Relaxed structures: C2/m Sr2Ru3O10(110) on Fddd TiSi2(001)

2 cells of Sr2Ru3O10(110) on 4 of TiSi2(001), with [1-12] along [010]; the film is strained by +4.6% and −4.6% in the plane and −0.6% along its normal. The learned potential PET-MAD placed the film on the substrate, for up to three pairs of terminations. DFT then relaxed up to 6 Å on each side of the interface, with the rest of the substrate held and the rest of the film rigid, and the same atoms of each slab alone.

The interface (60 O, 18 Ru, 48 Si, 12 Sr and 24 Ti atoms), relaxed in r2SCAN+rVV10:
162
Lattice="7.1139 4.1312 0 -4.7981 8.2623 0 0 0 40.32" pbc="T T F"
Ti 2.353 4.13 7.229
Ti 7.11 4.13 7.229
Ti -0.046 8.261 7.229
Ti 4.711 8.261 7.229
Si 2.381 1.488 7.251
Si -0.024 2.642 7.253
Si -0.018 5.619 7.251
Si 4.739 5.619 7.251
Si -2.423 6.773 7.253
Si 2.333 6.773 7.253
Si 2.34 9.75 7.251
Si -0.066 10.904 7.253
Ti -0.022 4.131 9.332
Ti 4.735 4.131 9.332
Ti -2.421 8.262 9.332
Ti 2.336 8.262 9.332
Si 0.021 1.376 9.359
Si 2.334 2.752 9.358
Si -2.378 5.507 9.359
Si 2.378 5.507 9.359
Si -0.065 6.883 9.358
Si 4.692 6.883 9.358
Si -0.021 9.638 9.359
Si 2.293 11.014 9.358
Ti 3.556 2.065 11.467
Si 1.195 3.47 11.464
Si 5.951 3.47 11.464
Si -1.241 4.792 11.464
Si 3.515 4.792 11.464
Ti 1.157 6.197 11.467
Ti 5.913 6.197 11.467
Si -1.204 7.601 11.464
Si 3.552 7.601 11.464
Si -3.64 8.923 11.464
Si 1.116 8.923 11.464
Ti 3.514 10.328 11.467
Ti 1.188 2.066 13.573
Si -1.142 3.445 13.597
Si 3.543 3.483 13.6
Si 1.151 4.801 13.645
Si 5.905 4.803 13.595
Ti -1.209 6.188 13.575
Ti 3.536 6.203 13.581
Si -3.609 7.608 13.588
Si 1.179 7.588 13.594
Si -1.25 8.94 13.609
Si 3.496 8.934 13.563
Ti 1.138 10.334 13.579
Si -2.416 6.933 15.644
Si 4.703 2.801 15.68
Si 4.751 5.485 15.689
Si 2.288 6.876 15.728
Ti 4.705 8.235 15.653
Si 2.338 9.627 15.711
Si -2.401 9.65 15.731
Ti 0.004 0.039 15.783
Si -0.006 2.763 15.764
Ti 2.36 4.127 15.819
Si 0.006 5.513 15.768
Ti -0.058 8.201 15.752
Si -2.431 5.57 17.566
Si -0.142 9.772 17.646
Si 4.828 6.779 17.677
Si 2.166 10.903 17.795
Si 2.4 5.777 17.938
Ti -2.519 8.128 17.893
Ti 2.372 8.37 18.028
Si -0.035 1.516 18.056
Si 2.257 2.367 18.054
Ti 4.75 4.109 18.093
Ti 0.146 4.205 18.11
Si 0.142 6.904 18.098
O -1.202 5.876 18.763
O 0.652 7.803 19.428
O 2.657 5.994 19.636
Ru -3.447 6.171 19.621
O -0.286 1.238 19.659
Ru 2.464 4.054 19.672
O 3.246 8.351 19.729
O 2.3 2.083 19.784
O 4.446 3.918 19.835
O -2.777 8.006 19.776
O 0.44 4.25 19.941
O 1.895 10.57 20.349
Sr -0.373 9.867 20.895
Sr -1.816 3.698 20.995
Ru 2.087 7.272 20.993
Ru 1.161 1.021 21.068
O 2.629 3.993 21.625
O -3.028 5.951 21.564
O 0.353 2.476 22.024
O 0.967 6.122 22.002
O 3.521 6.842 22.195
O -4.604 8.159 22.204
O 1.646 8.672 22.161
Ru 0.856 4.286 22.266
O -2.194 9.17 22.308
Ru 2.197 10.472 22.327
Sr 4.65 4.875 22.954
Sr -1.325 6.994 23.005
O 0.366 10.789 23.02
O -0.936 4.56 23.061
O 1.23 4.057 24.088
O 2.412 10.228 24.219
Sr 1.395 1.494 24.493
Sr 2.553 7.69 24.493
O -0.959 2.548 24.768
O 0.199 8.745 24.768
O 6.018 4.159 24.926
O 0.062 6.225 24.926
Ru -0.513 4.398 24.968
Ru 0.644 10.595 24.968
O 3.802 5.622 25.178
O -2.154 7.688 25.178
O 3.581 2.727 25.375
O -2.375 4.793 25.375
Ru 5.417 5.522 26.075
Ru -0.539 7.587 26.075
O 0.136 4.19 26.786
O 1.294 10.387 26.786
O -0.084 1.284 26.977
O 1.074 7.481 26.977
Ru 4.235 2.52 27.189
Ru -1.721 4.585 27.189
O 4.834 6.887 27.228
O -1.122 8.952 27.228
O 4.665 4.369 27.382
O -1.29 6.435 27.382
Sr 2.325 5.424 27.661
Sr -3.631 7.49 27.661
O 2.465 2.879 27.914
O 3.623 9.075 27.914
O -1.381 4.376 29.137
O -0.223 10.573 29.137
Sr 5.984 5.986 29.254
Sr 0.028 8.052 29.254
O 3.593 7.002 29.682
O -2.363 9.068 29.682
Ru 2.761 2.623 29.787
O 3.281 4.409 29.841
O -2.675 6.475 29.841
Ru 3.919 8.82 29.787
O 1.322 6.057 29.991
O -4.634 8.123 29.991
O 0.814 3.052 30.296
O 1.972 9.249 30.296
Ru 2.951 5.802 31.06
Ru -3.004 7.868 31.06
Sr -0.339 5.319 31.554
O 4.654 5.625 31.591
O -1.302 7.691 31.591
Sr 0.819 11.515 31.554
O 3.341 2.416 31.731
O 4.499 8.613 31.731
Ru 1.524 2.793 32.015
Ru 2.682 8.989 32.015
O 1.194 0.965 32.184
O 2.022 4.676 32.204
O 2.352 7.162 32.184
O 3.18 10.873 32.204
O 0.287 3.203 33.158
O 1.445 9.4 33.158

The strained slab of C2/m Sr2Ru3O10(110) alone (60 O, 18 Ru and 12 Sr atoms), relaxed in r2SCAN+rVV10:
90
Lattice="7.1139 4.1312 0 -4.7981 8.2623 0 0 0 28" pbc="T T F"
O 3.769 3.652 7.232
O -2.18 5.719 7.232
O 1.977 2.179 8.194
O 2.672 5.888 8.215
O -3.286 7.951 8.215
O 3.139 8.377 8.198
Ru 2.499 4.056 8.301
Ru -3.449 6.119 8.302
O 0.656 4.382 8.686
O 1.817 10.575 8.693
O -0.72 1.338 8.755
O 0.443 7.555 8.752
Sr -1.631 3.694 9.062
Sr -0.477 9.9 9.059
Ru 0.957 1.079 9.28
Ru 2.116 7.277 9.281
O 3.128 3.827 10.084
O -2.829 5.893 10.089
O 3.678 7.005 10.455
O -2.281 9.072 10.454
O 0.537 2.468 10.583
Ru 1.215 4.223 10.643
O 1.378 6.063 10.647
O 1.703 8.661 10.595
Ru 2.374 10.42 10.643
O -4.575 8.129 10.657
Sr 5.053 5.033 11.181
Sr -0.899 7.102 11.18
O -0.644 4.572 11.304
O 0.513 10.767 11.302
O 1.475 4.008 12.498
O 2.632 10.205 12.501
Sr 1.585 1.46 12.766
Sr 2.743 7.657 12.766
O -0.769 2.514 13.04
O 0.389 8.711 13.04
O 6.208 4.125 13.198
Ru -0.323 4.364 13.241
O 0.252 6.191 13.198
Ru 0.835 10.561 13.241
O 3.993 5.588 13.451
O -1.963 7.654 13.451
O 3.771 2.693 13.648
O -2.185 4.759 13.648
Ru 5.608 5.488 14.348
Ru -0.348 7.554 14.348
O 0.326 4.156 15.059
O 1.484 10.353 15.059
O 0.106 1.251 15.25
O 1.264 7.447 15.25
Ru -1.531 4.551 15.462
O 5.024 6.853 15.501
O -0.931 8.918 15.501
Ru -0.373 10.748 15.462
O 4.856 4.335 15.654
O -1.1 6.401 15.654
Sr 2.515 5.39 15.934
Sr -3.441 7.456 15.934
O 2.656 2.845 16.186
O 3.813 9.042 16.186
O -1.19 4.342 17.41
O -0.032 10.539 17.41
Sr -0.939 1.821 17.526
Sr 0.218 8.018 17.526
O 3.783 6.968 17.954
O -2.173 9.034 17.954
Ru 2.952 2.589 18.059
O 3.471 4.375 18.114
O -2.485 6.441 18.114
Ru 4.11 8.786 18.059
O 1.512 6.024 18.263
O -4.444 8.089 18.263
O 1.004 3.018 18.569
O 2.162 9.215 18.569
Ru 3.142 5.768 19.333
Ru -2.814 7.834 19.333
Sr -0.148 5.285 19.827
Sr 1.009 11.482 19.827
O 4.845 5.591 19.864
O -1.111 7.657 19.864
O 3.532 2.382 20.004
O -2.424 4.448 20.004
Ru 1.714 2.759 20.287
Ru 2.872 8.956 20.287
O 1.384 0.931 20.457
O 2.213 4.642 20.476
O -3.743 6.708 20.476
O 2.542 7.128 20.457
O 0.477 3.169 21.431
O 1.635 9.366 21.431
